Relaxed structures from a DFT study of the aqueous cleavage of the Si-N bond of Si(OH)3-N(CH3)2 (a cluster model of SiCN) by water (helped by H3PO4); 3 further explicit waters

They can include metastable forms and fragments. Learned potentials proposed many of the starting structures.

The reactants' complex (2 C, 20 H, 1 N, 11 O, 1 P and 1 Si atoms, singlet), relaxed in B3LYP-D4 in a continuum of water:
36
pbc="F F F"
C 1.091 0.307 3.011
N 1.477 -0.187 1.653
C 2.941 -0.483 1.576
Si 0.422 -1.56 1.027
O 0.715 -2.882 1.918
O 0.941 -1.878 -0.46
O -1.104 -1.058 1.18
O -2.593 1.626 -1.932
O -0.125 2.474 -2.423
P 0.92 1.53 -1.683
O 0.729 0.1 -2.131
O 2.319 2.103 -2.211
O 0.904 1.774 -0.197
O -2.729 -2.409 -0.691
O -1.69 1.417 0.697
O -1.84 -0.787 -2.772
H 1.716 1.174 3.259
H 0.036 0.599 3.007
H 1.257 -0.49 3.748
H 3.494 0.422 1.858
H 3.184 -1.299 2.267
H 3.197 -0.771 0.55
H 0.312 -2.983 2.794
H 0.889 -1.137 -1.145
H -1.38 -0.094 0.987
H -3.368 2.014 -2.365
H -2.475 0.707 -2.304
H -1.086 2.224 -2.268
H -2.131 -1.401 -2.058
H 2.496 1.927 -3.15
H -3.677 -2.288 -0.527
H -2.281 -1.96 0.057
H -2.176 1.496 -0.154
H 1.303 0.605 0.977
H -0.78 1.718 0.464
H -0.908 -0.552 -2.559

The products' complex (2 C, 20 H, 1 N, 11 O, 1 P and 1 Si atoms, singlet), relaxed in B3LYP-D4 in a continuum of water:
36
pbc="F F F"
C -1.91 2.287 1.335
N -2.022 1.011 0.592
C -3.403 0.492 0.447
Si 1.057 1.226 -1.807
O 2.237 0.088 -1.903
O -0.411 0.509 -1.754
O 0.985 2.195 -3.127
O 1.524 0.906 1.854
O -0.377 -0.984 1.597
P -0.14 -2.16 0.68
O 1.339 -2.706 0.849
O -1.02 -3.418 1.141
O -0.48 -1.945 -0.774
O 1.367 2.181 -0.525
O 3.173 -0.877 0.534
O 1.395 -2.321 -2.703
H -2.498 3.057 0.82
H -0.855 2.581 1.371
H -2.295 2.14 2.353
H -4.011 1.228 -0.094
H -3.365 -0.45 -0.113
H -3.824 0.319 1.446
H 1.998 -0.8 -2.293
H -0.457 -0.43 -1.408
H 2.07 -2.01 0.719
H 0.794 0.232 1.854
H 1.475 1.374 2.7
H -1.43 0.276 1.052
H -1.595 1.11 -0.347
H -0.947 -3.629 2.087
H 1.436 1.764 0.373
H 1.692 2.842 -3.268
H 2.965 -0.521 -0.36
H 2.807 -0.195 1.139
H 2.021 -3.025 -2.477
H 0.705 -2.346 -1.993

An intermediate (2 C, 20 H, 1 N, 11 O, 1 P and 1 Si atoms, singlet), relaxed in B3LYP-D4 in a continuum of water:
36
pbc="F F F"
C 0.816 -2.47 -1.907
N 1.391 -1.102 -1.942
C 1.456 -0.613 -3.341
Si 0.571 0.186 -0.637
O 1.012 -0.881 0.541
O -0.867 -0.047 -1.475
O 1.688 1.287 -1.134
O -2.594 -0.648 2.218
O -2.033 1.94 2.124
P -0.54 2.213 1.677
O 0.403 1.735 2.858
O -0.285 1.325 0.46
O -0.341 3.672 1.459
O -2.429 -1.96 -0.14
O 1.585 3.937 -0.45
O -0.047 -0.841 3.116
H -0.215 -2.435 -2.28
H 1.407 -3.14 -2.549
H 0.82 -2.847 -0.879
H 0.436 -0.503 -3.73
H 1.963 0.357 -3.369
H 2.004 -1.336 -3.964
H 0.65 -0.803 1.447
H -1.539 0.613 -1.247
H 1.618 2.222 -0.823
H -3.411 -0.911 2.669
H -2.577 -1.143 1.353
H -2.297 0.969 2.141
H 0.185 -1.432 3.847
H -1.021 -0.918 2.963
H 0.906 3.952 0.27
H -1.849 -1.393 -0.694
H 0.303 0.762 3.082
H 2.358 -1.182 -1.612
H 2.409 4.218 -0.024
H -1.935 -2.787 -0.028

An intermediate (2 C, 20 H, 1 N, 11 O, 1 P and 1 Si atoms, singlet), relaxed in B3LYP-D4 in a continuum of water:
36
pbc="F F F"
C -3.072 -0.051 1.633
N -1.925 0.757 2.131
C -1.791 0.61 3.606
Si -0.242 0.565 1.087
O -0.078 -1.049 1.484
O 1.382 0.401 0.211
O 0.379 1.77 2.038
O 2.402 0.426 -3.107
O -0.08 -2.309 -2.434
P 1.162 -2.758 -1.529
O 2.061 -1.549 -1.314
O 0.527 -3.156 -0.112
O 1.759 -3.99 -2.115
O -1.08 0.997 -0.255
O -0.285 0.344 -2.768
O 2.302 2.376 -1.219
H -3.201 0.118 0.56
H -2.878 -1.117 1.816
H -3.985 0.238 2.171
H -2.743 0.871 4.089
H -0.997 1.27 3.97
H -1.544 -0.431 3.852
H 0.303 -2.375 0.46
H 1.731 1.21 -0.286
H 1.323 1.961 1.942
H 2.406 -0.39 -2.54
H 2.902 0.218 -3.91
H -0.204 -1.323 -2.532
H 1.617 -0.413 -0.363
H -0.715 -1.46 2.084
H -0.704 0.819 -1.15
H -2.171 1.738 1.961
H -0.863 0.652 -3.482
H 0.644 0.521 -3.059
H 3.164 2.698 -0.914
H 2.493 1.811 -2.006

An intermediate (2 C, 20 H, 1 N, 11 O, 1 P and 1 Si atoms, singlet), relaxed in B3LYP-D4 in a continuum of water:
36
pbc="F F F"
C -1.846 2.24 2.088
N -0.638 1.496 1.648
C 0.49 1.746 2.581
Si -0.948 -0.461 1.162
O -2.025 0.151 0.023
O 0.654 -0.456 0.69
O -1.439 -0.8 2.713
O 3.304 -0.614 -2.083
O 0.041 -1.411 -3.337
P 0.38 -2.688 -2.483
O 1.44 -2.255 -1.391
O -0.871 -3.097 -1.636
O 0.818 -3.781 -3.383
O -1.167 -2.134 0.69
O -0.554 0.859 -2.273
O 1.828 1.366 -0.942
H -2.662 2.074 1.378
H -2.152 1.892 3.085
H -1.62 3.314 2.15
H 0.643 2.829 2.7
H 1.403 1.287 2.19
H 0.256 1.312 3.563
H -0.993 -2.677 -0.699
H 1.47 0.792 -0.219
H -1.535 -0.093 3.364
H 3.372 -0.499 -3.044
H 2.201 -1.655 -1.719
H -0.202 -0.538 -2.859
H 0.926 -1.235 0.167
H -2.555 -0.535 -0.409
H -1.844 -2.623 1.178
H -0.366 1.904 0.747
H -1.13 0.699 -1.492
H 0.285 1.199 -1.887
H 2.149 2.175 -0.516
H 2.888 0.218 -1.744
